Relaxed surfaces of NaBa2La5Zn16Al8 (P4/mmm)

Miller indices refer to the conventional cell with roughly a = 4.3 Å, c = 38.3 Å. A slab's termination, or an adsorbate's site, needn't be the most stable one. Unless it was free, the lattice is the bulk crystal's, which may come from another functional.

A (001) slab (8 Al, 2 Ba, 5 La, 1 Na and 16 Zn atoms), relaxed in r2SCAN+rVV10 with the first 26 atoms held:
32
Lattice="4.2638 0 0 0 4.2638 0 0 0 51.2737" pbc="T T F"
Zn 0 0 12.351
La 2.132 2.132 13.552
Zn 0 0 14.816
Al 2.132 0 16.29
Al 0 2.132 16.29
Zn 2.132 2.132 17.778
La 0 0 19.001
Zn 2.132 2.132 20.26
Zn 2.132 0 21.605
Zn 0 2.132 21.605
Zn 0 0 22.959
La 2.132 2.132 24.205
Zn 0 0 25.45
Zn 2.132 0 26.804
Zn 0 2.132 26.804
Zn 2.132 2.132 28.149
La 0 0 29.409
Zn 2.132 2.132 30.631
Al 2.132 0 32.12
Al 0 2.132 32.12
Zn 0 0 33.593
La 2.132 2.132 34.857
Zn 0 0 36.058
Al 2.132 0 37.538
Al 0 2.132 37.538
Zn 2.132 2.132 39.038
Ba 0 0 7.922
Zn 2.132 2.132 9.35
Al 2.132 0 10.866
Al 0 2.132 10.866
Ba 0 0 40.517
Na 2.132 2.132 43.565

A (101) slab (24 Al, 6 Ba, 15 La, 3 Na and 48 Zn atoms), relaxed in r2SCAN+rVV10 with the first 45 atoms held:
96
Lattice="4.2638 0 0 0 38.5743 0 0 0 29.8361" pbc="T T F"
Ba 0 2.375 12.138
Zn 0 21.399 12.108
Zn 2.132 22.736 12.257
Al 2.132 5.328 12.466
Zn 2.132 25.203 12.531
Zn 0 6.799 12.63
Al 0 26.682 12.696
Zn 0 9.249 12.902
La 2.132 29.403 12.999
Al 2.132 10.714 13.065
Al 0 32.068 13.295
La 0 13.408 13.365
Zn 2.132 33.558 13.461
Zn 2.132 15.997 13.653
Zn 0 17.342 13.802
Na 2.132 37.867 13.94
Zn 0 19.818 14.078
Zn 2.132 21.164 14.227
Zn 2.132 3.602 14.419
La 0 23.752 14.515
Al 0 5.093 14.585
Al 2.132 26.447 14.815
La 2.132 7.758 14.881
Zn 0 27.911 14.978
Al 0 10.478 15.184
Zn 2.132 11.957 15.348
Zn 0 30.361 15.25
Al 2.132 31.832 15.414
Zn 2.132 14.424 15.623
Ba 0 34.785 15.742
Zn 0 15.761 15.771
La 2.132 18.345 16.059
Zn 0 20.928 16.346
Ba 0 1.904 16.375
Zn 2.132 22.265 16.495
Al 2.132 4.857 16.704
Zn 2.132 24.732 16.769
Zn 0 6.328 16.867
Al 0 26.211 16.934
Zn 0 8.778 17.14
La 2.132 28.932 17.236
Al 2.132 10.242 17.303
Al 0 31.597 17.533
La 0 12.937 17.602
Zn 2.132 33.087 17.698
Ba 0 3.379 7.65
Al 2.132 5.882 8.279
Zn 0 7.311 8.398
Zn 0 9.816 8.667
Al 2.132 11.275 8.859
La 0 13.84 9.148
Zn 2.132 16.407 9.514
Zn 0 17.765 9.516
Na 2.132 0.093 9.56
Zn 0 20.301 9.775
Zn 2.132 4.091 10.129
Zn 2.132 21.64 10.06
La 0 24.26 10.308
Al 0 5.578 10.362
La 2.132 8.281 10.598
Al 2.132 26.849 10.593
Zn 0 28.326 10.726
Al 0 10.983 10.965
Zn 0 30.819 11.014
Zn 2.132 12.427 11.13
Al 2.132 32.266 11.247
Ba 0 34.975 11.252
Zn 2.132 14.842 11.414
Zn 0 16.169 11.556
La 2.132 18.809 11.763
Zn 2.132 15.59 17.855
Zn 0 16.917 18.015
Zn 0 19.317 18.292
Na 2.132 37.442 18.323
Zn 2.132 20.638 18.421
Zn 2.132 3.389 18.808
La 0 23.228 18.818
Al 0 4.722 18.868
Al 2.132 25.986 19.038
La 2.132 7.355 19.126
Zn 0 27.457 19.193
Al 0 9.967 19.381
Zn 0 29.881 19.502
Zn 2.132 11.449 19.573
Al 2.132 31.293 19.596
Zn 2.132 13.963 19.858
Zn 0 15.346 19.907
Ba 0 34.017 20.209
La 2.132 17.877 20.253
Zn 0 20.391 20.509
Zn 2.132 21.755 20.769
Zn 2.132 24.291 20.999
Al 0 25.764 21.106
La 2.132 28.315 21.47
Al 0 30.813 21.894
Zn 2.132 31.99 22.076

A (118) slab (32 Al, 8 Ba, 20 La, 4 Na and 64 Zn atoms), relaxed in r2SCAN+rVV10 with the first 54 atoms held:
128
Lattice="6.03 0 0 0 45.2942 0 0 0 25.8727" pbc="T T F"
Zn 3.015 16.776 10.997
La 0 5.603 11.092
Zn 3.015 22.775 11.209
Al 1.507 8.723 11.273
Al 4.522 8.723 11.273
Zn 3.015 0.459 11.417
La 0 11.82 11.441
Zn 1.507 14.828 11.552
Zn 4.522 14.828 11.552
Zn 3.015 28.988 11.556
La 0 17.831 11.66
Na 0 40.478 11.66
Zn 3.015 6.673 11.765
Zn 1.507 20.834 11.769
Zn 4.522 20.834 11.769
La 0 23.841 11.88
Zn 3.015 35.202 11.903
Al 1.507 26.938 12.047
Al 4.522 26.938 12.047
Zn 3.015 12.886 12.112
La 0 30.058 12.229
Zn 3.015 18.885 12.324
Al 1.507 33.13 12.381
Al 4.522 33.13 12.381
Zn 3.015 24.876 12.531
Ba 0 36.448 12.687
Zn 3.015 31.075 12.869
Zn 0 2.981 13.004
Ba 3.015 42.902 13.186
Zn 0 9.18 13.342
Al 1.507 0.925 13.492
Al 4.522 0.925 13.492
Zn 0 15.171 13.549
La 3.015 3.998 13.644
Al 1.507 7.117 13.825
Al 4.522 7.117 13.825
Zn 0 21.169 13.761
La 3.015 10.215 13.993
Zn 0 44.148 13.969
Zn 1.507 13.222 14.104
Zn 4.522 13.222 14.104
Zn 0 27.383 14.108
La 3.015 16.225 14.212
Na 3.015 38.872 14.212
Zn 0 5.067 14.317
Zn 1.507 19.228 14.321
Zn 4.522 19.228 14.321
La 3.015 22.235 14.432
Zn 0 33.597 14.455
Al 1.507 25.333 14.599
Al 4.522 25.333 14.599
Zn 0 11.281 14.664
La 3.015 28.452 14.781
Zn 0 17.279 14.876
Ba 3.015 0.988 8.013
Zn 0 6.094 8.086
Al 1.643 4.171 8.424
Al 4.387 4.171 8.424
Zn 0 12.225 8.425
La 3.015 7.217 8.56
Zn 0 18.277 8.679
Zn 0 2.242 8.831
Al 1.659 10.277 8.789
Al 4.371 10.277 8.789
La 3.015 13.384 8.907
Zn 0 24.241 8.894
Zn 1.625 16.371 8.982
Zn 4.405 16.371 8.982
Zn 0 8.343 9.114
La 3.015 19.473 9.122
Zn 1.664 22.403 9.15
Zn 4.366 22.403 9.15
Zn 0 30.413 9.172
La 3.015 25.491 9.346
Na 3.015 42.088 9.281
Zn 0 36.473 9.416
Zn 0 14.493 9.461
Al 1.631 28.48 9.483
Al 4.399 28.48 9.483
Zn 0 20.575 9.692
La 3.015 31.567 9.655
Ba 3.015 37.846 9.746
Zn 0 26.547 9.894
Al 1.638 34.58 9.877
Al 4.392 34.58 9.877
Zn 0 32.652 10.219
Zn 3.015 4.597 10.561
Ba 0 44.594 10.632
Al 1.51 2.564 10.913
Al 4.52 2.564 10.913
Zn 3.015 10.778 10.924
Zn 0 23.277 14.949
Al 1.505 31.491 14.96
Al 4.525 31.491 14.96
Ba 3.015 34.756 15.241
Zn 0 29.458 15.312
Zn 3.015 1.404 15.654
Zn 3.015 7.508 15.978
Al 1.377 44.77 15.995
Al 4.653 44.77 15.995
Ba 0 41.504 16.127
La 0 2.488 16.218
Zn 3.015 13.48 16.181
Al 1.384 5.576 16.39
Al 4.646 5.576 16.39
Zn 3.015 19.563 16.412
La 0 8.564 16.527
Zn 3.015 42.877 16.457
Na 0 37.261 16.591
Zn 3.015 3.643 16.701
Zn 1.351 11.653 16.723
Zn 4.679 11.653 16.723
La 0 14.583 16.751
Zn 3.015 25.713 16.758
Zn 1.39 17.685 16.891
Zn 4.64 17.685 16.891
Zn 3.015 9.815 16.979
La 0 20.672 16.966
Zn 3.015 31.814 17.042
Al 1.356 23.778 17.084
Al 4.674 23.778 17.084
Zn 3.015 15.779 17.193
La 0 26.839 17.313
Zn 3.015 21.831 17.447
Al 1.372 29.884 17.448
Al 4.658 29.884 17.448
Zn 3.015 27.961 17.787
Ba 0 33.068 17.859

A (117) slab (32 Al, 8 Ba, 20 La, 4 Na and 64 Zn atoms), relaxed in r2SCAN+rVV10 with the first 58 atoms held:
128
Lattice="6.03 0 0 3.015 43.7632 0 0 0 25.8146" pbc="T T F"
Zn 6.03 39.994 10.878
Al 4.522 24.839 11.139
Al 7.537 24.839 11.139
Zn 1.507 12.527 11.245
Zn 4.522 12.527 11.245
La 6.03 15.536 11.18
Al 1.507 18.638 11.167
Al 4.522 18.638 11.167
La 6.03 21.762 11.166
La 6.03 9.523 11.312
Ba 6.03 28.168 11.251
La 6.03 3.51 11.443
Zn 1.507 6.519 11.379
Zn 4.522 6.519 11.379
Ba 3.015 34.641 11.372
Al 1.507 0.408 11.456
Al 4.522 0.408 11.456
Al 4.522 37.97 11.484
Al 7.537 37.97 11.484
La 3.015 41.046 11.457
Zn 3.015 22.815 11.746
Zn 3.015 16.607 11.77
Zn 3.015 10.614 11.912
Zn 3.015 4.613 12.051
Zn 6.03 35.93 12.082
Zn 6.03 42.153 12.066
Na 3.015 30.677 12.632
Zn 6.03 12.978 13.214
Zn 6.03 19.202 13.198
Zn 6.03 25.425 13.182
Zn 6.03 6.977 13.352
Zn 6.03 0.985 13.495
Zn 3.015 38.54 13.519
La 3.015 14.082 13.821
Al 1.507 17.184 13.808
Al 4.522 17.184 13.808
La 3.015 20.308 13.807
Al 4.522 23.385 13.78
Al 7.537 23.385 13.78
Zn 1.507 11.073 13.886
Zn 4.522 11.073 13.886
Ba 3.015 26.714 13.892
Zn 1.507 5.065 14.02
Zn 4.522 5.065 14.02
La 3.015 8.069 13.953
Ba 6.03 33.187 14.013
La 3.015 2.056 14.084
Al 4.522 36.516 14.126
Al 7.537 36.516 14.126
La 6.03 39.592 14.098
Al 4.522 42.717 14.098
Al 7.537 42.717 14.098
Zn 6.03 15.153 14.411
Zn 6.03 21.361 14.387
Zn 6.03 9.16 14.554
Zn 6.03 3.159 14.692
Zn 3.015 34.476 14.723
Zn 3.015 40.699 14.708
Zn 6.03 27.979 8.019
Zn 6.029 21.934 8.122
Zn 6.031 15.735 8.194
Zn 6.029 9.742 8.326
Ba 3.014 29.396 8.303
Zn 6.03 3.74 8.409
Zn 3.014 41.362 8.407
La 3.014 23.113 8.526
Zn 1.677 13.93 8.61
Zn 4.353 13.931 8.609
La 3.015 17.026 8.564
Al 1.646 20.034 8.584
Al 4.383 20.034 8.585
Al 4.359 26.16 8.65
La 3.015 10.998 8.685
Al 7.701 26.16 8.65
Ba 6.03 36.23 8.668
La 3.015 4.907 8.818
Zn 1.672 7.902 8.777
Zn 4.358 7.902 8.778
Al 4.633 39.439 8.823
Al 7.426 39.439 8.822
La 6.029 42.505 8.825
Al 1.655 1.813 8.889
Al 4.374 1.813 8.889
Zn 6.03 18.116 9.038
Zn 6.03 24.252 9.007
Zn 6.03 12.121 9.188
Zn 6.03 6.072 9.309
Zn 3.015 43.657 9.326
Zn 3.015 37.541 9.425
Na 6.027 32.043 9.958
Zn 3.015 14.44 10.67
Zn 3.015 20.647 10.682
Zn 3.016 26.987 10.711
Zn 3.016 8.452 10.817
Zn 3.015 2.439 10.988
Na 6.031 29.292 15.684
Zn 3.015 23.813 15.85
Zn 3.016 17.702 15.941
Zn 3.015 11.53 15.956
Zn 3.015 5.449 16.077
Zn 6.03 43.234 16.224
Zn 6.031 37.122 16.254
Al 1.378 15.788 16.45
Al 4.652 15.788 16.45
La 6.03 18.846 16.437
Al 4.636 21.916 16.444
Al 7.424 21.916 16.445
Zn 1.387 9.685 16.544
Zn 4.643 9.685 16.543
La 6.03 12.671 16.464
La 6.03 6.579 16.583
Ba 6.029 25.123 16.604
La 6.03 0.555 16.709
Zn 1.355 3.653 16.721
Zn 4.677 3.653 16.722
Al 4.402 35.211 16.707
Al 7.659 35.212 16.708
Al 4.401 41.327 16.746
Al 7.659 41.327 16.745
La 3.016 38.232 16.752
Zn 3.015 13.845 16.88
Zn 3.016 19.998 16.855
Zn 3.016 7.804 16.957
Zn 3.016 1.832 17.087
Ba 3.016 31.983 17.084
Zn 6.03 39.415 17.171
Zn 6.031 33.329 17.265
Na 3.016 27.781 17.746

A (100) slab (24 Al, 6 Ba, 15 La, 3 Na and 48 Zn atoms), relaxed in r2SCAN+rVV10 with the first 32 atoms held:
96
Lattice="4.2638 0 0 0 38.338 0 0 0 26.4595" pbc="T T F"
Ba 0 2.864 12.164
Al 2.132 5.835 12.164
Zn 0 7.315 12.164
Zn 0 9.78 12.164
Al 2.132 11.254 12.164
La 0 13.965 12.164
Zn 2.132 16.57 12.164
Zn 0 17.923 12.164
Zn 0 20.415 12.164
Zn 2.132 21.768 12.164
La 0 24.373 12.164
Al 2.132 27.084 12.164
Zn 0 28.558 12.164
Zn 0 31.023 12.164
Al 2.132 32.503 12.164
Ba 0 35.474 12.164
Na 2.132 0 14.296
Zn 2.132 4.336 14.296
Al 0 5.835 14.296
La 2.132 8.517 14.296
Al 0 11.254 14.296
Zn 2.132 12.742 14.296
Zn 2.132 15.225 14.296
Zn 0 16.57 14.296
La 2.132 19.169 14.296
Zn 0 21.768 14.296
Zn 2.132 23.113 14.296
Zn 2.132 25.596 14.296
Al 0 27.084 14.296
La 2.132 29.821 14.296
Al 0 32.503 14.296
Zn 2.132 34.002 14.296
Ba 0 3.258 7.651
Ba 0 35.08 7.651
Al 2.132 5.894 7.936
Zn 0 7.343 7.891
Zn 0 9.87 7.886
Al 2.132 11.345 7.915
La 0 13.925 7.926
Zn 0 17.894 7.87
Zn 0 20.444 7.87
La 0 24.413 7.926
Al 2.132 26.993 7.915
Zn 0 28.468 7.886
Zn 0 30.995 7.891
Al 2.132 32.444 7.936
Zn 2.132 16.534 8.013
Zn 2.132 21.804 8.013
Na 2.132 0 9.697
Zn 2.132 4.35 9.99
Al 0 5.846 10.04
La 2.132 8.549 9.974
Al 0 11.285 10.042
Zn 2.132 12.739 10.048
La 2.132 19.169 9.984
Zn 2.132 25.599 10.048
Al 0 27.053 10.042
La 2.132 29.789 9.974
Al 0 32.492 10.04
Zn 2.132 33.988 9.99
Zn 2.132 15.172 10.065
Zn 0 16.509 10.062
Zn 0 21.829 10.062
Zn 2.132 23.166 10.065
Al 2.132 5.875 16.402
Zn 0 7.307 16.441
Zn 0 9.754 16.406
Al 2.132 11.231 16.415
Zn 2.132 16.627 16.393
Zn 0 17.96 16.404
Zn 0 20.378 16.404
Zn 2.132 21.711 16.393
Al 2.132 27.107 16.415
Zn 0 28.584 16.406
Zn 0 31.031 16.441
Al 2.132 32.463 16.402
La 0 13.998 16.503
La 0 24.34 16.503
Ba 0 2.989 16.604
Ba 0 35.349 16.604
Al 0 11.21 18.498
Zn 0 16.633 18.479
La 2.132 19.169 18.516
Zn 0 21.705 18.479
Al 0 27.128 18.498
La 2.132 8.619 18.57
Zn 2.132 12.694 18.551
Zn 2.132 15.242 18.594
Zn 2.132 23.096 18.594
Zn 2.132 25.644 18.551
La 2.132 29.719 18.57
Zn 2.132 4.762 18.735
Al 0 6.031 18.653
Al 0 32.307 18.653
Zn 2.132 33.576 18.735
Na 2.132 0 18.923

A (114) slab (32 Al, 8 Ba, 20 La, 4 Na and 64 Zn atoms), relaxed in r2SCAN+rVV10 with the first 54 atoms held:
128
Lattice="6.03 0 0 0 40.1901 0 0 0 28.2851" pbc="T T F"
Zn 0 23.512 11.757
Ba 0 33.839 11.845
Zn 3.015 4.264 12.024
Zn 1.507 19.408 12.047
Zn 4.522 19.408 12.047
Zn 0 15.288 12.331
La 0 5.41 12.384
Al 1.507 30.553 12.392
Al 4.522 30.553 12.392
Zn 3.015 26.337 12.646
La 3.015 16.476 12.705
Na 3.015 36.571 12.705
Zn 3.015 6.615 12.763
Al 1.507 2.4 13.017
Al 4.522 2.4 13.017
La 0 27.542 13.025
Zn 0 17.665 13.078
Zn 1.507 13.544 13.363
Zn 4.522 13.544 13.363
Zn 3.015 28.688 13.385
Al 1.507 24.479 13.642
Al 4.522 24.479 13.642
Ba 0 39.303 13.564
Zn 0 9.441 13.652
Zn 3.015 20.239 13.888
Zn 3.015 0.517 14.006
La 3.015 10.607 14.019
La 0 21.44 14.266
Zn 0 31.53 14.279
Zn 0 11.809 14.397
Al 1.507 7.569 14.644
Al 4.522 7.569 14.644
Zn 3.015 22.607 14.633
Ba 3.015 32.934 14.721
Zn 0 3.359 14.9
Zn 1.507 18.504 14.923
Zn 4.522 18.504 14.923
Zn 3.015 14.383 15.207
La 3.015 4.505 15.26
Al 1.507 29.648 15.268
Al 4.522 29.648 15.268
Zn 0 25.432 15.522
Zn 0 5.711 15.639
La 0 15.571 15.581
Na 0 35.667 15.581
Al 1.507 1.495 15.894
Al 4.522 1.495 15.894
La 3.015 26.638 15.901
Zn 3.015 16.76 15.954
Zn 1.507 12.639 16.239
Zn 4.522 12.639 16.239
Zn 0 27.784 16.262
Ba 3.015 38.399 16.44
Zn 3.015 8.536 16.528
Zn 0 11.267 8.083
La 3.015 12.498 8.372
Zn 0 13.717 8.606
Zn 0 33.009 8.702
Ba 3.015 34.44 8.705
Al 1.644 9.431 8.934
Al 4.386 9.431 8.934
Zn 0 5.153 9.315
Zn 3.015 15.869 9.377
Zn 1.393 19.98 9.442
Zn 4.637 19.98 9.442
La 3.015 6.361 9.51
Zn 0 7.591 9.718
La 0 17.044 9.666
Al 1.668 31.356 9.688
Al 4.362 31.356 9.688
Na 0 37.373 9.867
Zn 0 27.118 9.981
Al 1.609 3.338 10.11
Al 4.421 3.338 10.11
Zn 3.015 18.265 10.122
La 3.015 28.347 10.151
Zn 0 29.556 10.415
Zn 1.448 14.346 10.537
Zn 4.582 14.346 10.537
Ba 3.015 0.134 10.573
Al 1.612 25.323 10.795
Al 4.418 25.323 10.795
Zn 3.015 10.365 10.904
Zn 0 1.579 11.072
Zn 0 21.212 11.083
La 0 11.458 11.182
La 3.015 22.384 11.36
Zn 3.015 32.561 11.546
Zn 3.015 12.707 11.551
Al 1.492 8.457 11.727
Al 4.538 8.457 11.727
Al 1.523 23.591 16.558
Al 4.507 23.591 16.558
Zn 0 19.341 16.734
Zn 0 39.677 16.739
La 0 9.664 16.925
La 3.015 20.59 17.103
Zn 3.015 10.836 17.202
Zn 3.015 30.469 17.213
Zn 0 21.682 17.381
Al 1.403 6.725 17.49
Al 4.627 6.725 17.49
Zn 1.567 17.701 17.748
Zn 4.463 17.701 17.748
Ba 0 31.914 17.712
Zn 3.015 2.492 17.87
La 0 3.701 18.134
Zn 0 13.782 18.163
Al 1.406 28.71 18.175
Al 4.624 28.71 18.175
Zn 3.015 4.929 18.304
Na 3.015 34.864 18.418
Al 1.347 0.691 18.597
Al 4.682 0.691 18.597
La 3.015 15.003 18.619
Zn 3.015 24.457 18.567
Zn 1.622 12.067 18.843
Zn 4.408 12.067 18.843
La 0 25.687 18.775
Zn 0 16.178 18.908
Zn 3.015 26.895 18.97
Al 1.371 22.616 19.351
Al 4.659 22.616 19.351
Ba 0 37.798 19.58
Zn 3.015 39.229 19.583
Zn 3.015 18.331 19.679
La 0 19.549 19.913
Zn 3.015 20.781 20.202

A (102) slab (24 Al, 6 Ba, 15 La, 3 Na and 48 Zn atoms), relaxed in r2SCAN+rVV10 with the first 63 atoms held:
96
Lattice="4.2638 0 0 0 39.2749 0 0 0 32.9661" pbc="T T F"
Zn 2.132 11.975 12.126
La 0 23.791 12.57
Al 2.132 4.77 12.707
Zn 2.132 14.398 12.665
Zn 0 6.215 13.029
Zn 0 15.711 12.957
Al 2.132 26.438 13.159
La 2.132 18.249 13.521
Zn 0 27.876 13.479
Na 2.132 37.886 13.521
Zn 0 8.621 13.564
Al 2.132 10.06 13.884
Zn 0 30.283 14.014
Zn 0 20.786 14.086
Al 2.132 31.727 14.335
Zn 2.132 22.099 14.378
Zn 2.132 2.844 14.463
La 0 12.706 14.472
Al 0 4.307 14.788
Zn 2.132 24.522 14.917
Zn 2.132 15.248 15.038
Ba 0 34.627 14.98
Al 0 25.975 15.24
Zn 0 16.57 15.332
La 2.132 6.925 15.37
La 2.132 28.647 15.834
Zn 0 19.002 15.873
Al 0 9.597 15.965
Ba 0 0.944 16.224
Zn 2.132 20.323 16.167
Zn 2.132 11.05 16.288
Al 0 31.264 16.416
La 0 22.866 16.732
Zn 2.132 32.728 16.742
Zn 2.132 13.473 16.827
Al 2.132 3.844 16.869
Zn 0 14.786 17.119
Zn 0 5.289 17.191
Al 2.132 25.512 17.321
Zn 0 26.951 17.641
Zn 0 7.695 17.726
La 2.132 17.323 17.683
Na 2.132 36.96 17.683
Al 2.132 9.134 18.046
Zn 0 19.86 18.248
Zn 0 29.357 18.176
Zn 2.132 21.173 18.54
Al 2.132 30.802 18.497
Zn 2.132 1.918 18.625
La 0 11.78 18.634
Al 0 3.382 18.95
Zn 2.132 23.596 19.079
Ba 0 33.702 19.142
Zn 2.132 14.323 19.2
Al 0 25.049 19.402
La 2.132 5.999 19.533
Zn 0 15.644 19.494
Zn 0 18.076 20.035
La 2.132 27.721 19.996
Al 0 8.671 20.127
Zn 2.132 19.398 20.329
Zn 2.132 10.124 20.45
Al 0 30.339 20.578
Ba 0 3.386 7.697
Al 2.132 5.84 8.546
Zn 0 7.235 8.843
Na 2.132 39.144 9.176
Zn 0 9.685 9.402
Al 2.132 11.101 9.741
Zn 2.132 3.91 10.225
La 0 13.609 10.324
Al 0 5.319 10.615
Zn 2.132 16.155 10.946
Zn 0 17.498 11.111
La 2.132 7.936 11.154
Zn 0 19.974 11.652
Al 0 10.563 11.826
Ba 0 1.981 12.002
Zn 2.132 21.261 12.068
Zn 2.132 12.565 21.047
La 0 21.892 20.965
Zn 2.132 31.806 20.971
Zn 0 13.918 21.243
Al 2.132 24.598 21.47
La 2.132 16.403 21.806
Zn 0 26.037 21.785
Zn 0 18.891 22.356
Zn 0 28.41 22.356
Al 2.132 29.792 22.61
Zn 2.132 20.226 22.769
Zn 2.132 22.72 23.255
Al 0 24.157 23.516
Ba 0 32.429 23.499
La 2.132 26.644 24.148
Al 0 29.076 24.838
Zn 2.132 30.247 25.136

A (116) slab (32 Al, 8 Ba, 20 La, 4 Na and 64 Zn atoms), relaxed in r2SCAN+rVV10 with the first 50 atoms held:
128
Lattice="6.03 0 0 0 42.3915 0 0 0 27.6805" pbc="T T F"
Al 1.507 19.991 11.764
Al 4.522 19.991 11.764
Zn 3.015 9.776 11.945
La 0 16.896 11.971
Zn 3.015 24.197 12.082
Zn 1.507 13.897 12.223
Zn 4.522 13.897 12.223
Zn 3.015 3.804 12.461
La 0 10.903 12.477
Zn 3.015 18.002 12.493
Na 3.015 32.099 12.477
Zn 1.507 7.909 12.731
Zn 4.522 7.909 12.731
Zn 3.015 40.001 12.872
La 0 4.91 12.983
Zn 3.015 12.03 13.009
Al 1.507 1.815 13.189
Al 4.522 1.815 13.189
Zn 0 26.891 13.353
La 0 41.088 13.385
Zn 3.015 6.049 13.52
Al 1.507 38.019 13.604
Al 4.522 38.019 13.604
Ba 0 34.689 13.699
Zn 0 20.681 13.757
Zn 3.015 42.23 13.924
Ba 3.015 28.222 13.981
Al 1.507 24.892 14.077
Al 4.522 24.892 14.077
Zn 0 14.47 14.16
La 3.015 21.823 14.296
Zn 3.015 36.02 14.327
Al 1.507 18.704 14.491
Al 4.522 18.704 14.491
Zn 0 8.49 14.672
La 3.015 15.609 14.698
Zn 0 22.91 14.809
Zn 1.507 12.611 14.95
Zn 4.522 12.611 14.95
Zn 0 2.518 15.188
La 3.015 9.616 15.204
Zn 0 16.715 15.219
Na 0 30.812 15.204
Zn 1.507 6.622 15.458
Zn 4.522 6.622 15.458
Zn 0 38.715 15.599
La 3.015 3.624 15.71
Zn 0 10.743 15.735
Al 1.507 0.528 15.916
Al 4.522 0.528 15.916
Zn 0 29.078 7.967
Ba 3.015 30.52 8.187
Zn 0 23.083 8.543
La 3.015 24.284 8.845
Al 1.673 27.329 8.76
Al 4.357 27.329 8.76
Zn 0 16.914 8.977
Al 1.646 21.223 9.108
Al 4.384 21.223 9.108
Zn 0 25.448 9.249
La 3.015 18.225 9.266
Zn 0 10.995 9.463
Zn 1.684 15.149 9.5
Zn 4.346 15.149 9.5
Zn 0 19.338 9.675
Na 0 33.324 9.746
La 3.015 12.225 9.757
Zn 0 4.954 9.917
Zn 1.618 9.133 9.997
Zn 4.412 9.133 9.997
Zn 0 13.394 10.196
La 3.015 6.159 10.262
Zn 0 41.199 10.326
Al 1.637 3.039 10.467
Al 4.393 3.039 10.467
Zn 0 7.32 10.692
La 3.015 42.378 10.668
Zn 3.015 28.295 10.772
Ba 3.015 36.077 10.886
Al 1.621 39.308 10.855
Al 4.409 39.308 10.855
Zn 0 1.158 11.093
Zn 3.015 21.967 11.158
Ba 0 29.531 11.175
Al 1.508 26.183 11.316
Al 4.522 26.183 11.316
Zn 3.015 15.771 11.533
La 0 23.099 11.619
Zn 0 37.446 11.567
Zn 0 4.749 16.148
Zn 3.015 25.465 16.114
La 3.015 39.812 16.061
Al 1.507 36.729 16.364
Al 4.523 36.729 16.364
Ba 3.015 33.38 16.506
Zn 0 40.944 16.522
Zn 3.015 19.361 16.588
Al 1.394 23.603 16.825
Al 4.636 23.603 16.825
Ba 0 26.834 16.795
Zn 0 34.616 16.908
Zn 3.015 13.2 16.989
La 0 20.533 17.013
Al 1.378 17.48 17.213
Al 4.652 17.48 17.213
La 0 14.361 17.419
Zn 3.015 21.712 17.355
Zn 3.015 7.125 17.485
Zn 1.397 11.387 17.684
Zn 4.633 11.387 17.684
Zn 3.015 15.566 17.763
La 0 8.295 17.923
Na 3.015 29.587 17.934
Zn 3.015 1.182 18.005
Zn 1.331 5.37 18.18
Zn 4.699 5.37 18.18
Zn 3.015 9.524 18.217
La 0 2.294 18.415
Zn 3.015 37.463 18.432
Al 1.369 41.688 18.573
Al 4.661 41.688 18.573
Zn 3.015 3.606 18.704
La 0 38.627 18.836
Al 1.342 35.582 18.921
Al 4.688 35.582 18.921
Zn 3.015 39.828 19.138
Ba 0 32.391 19.493
Zn 3.015 33.833 19.714
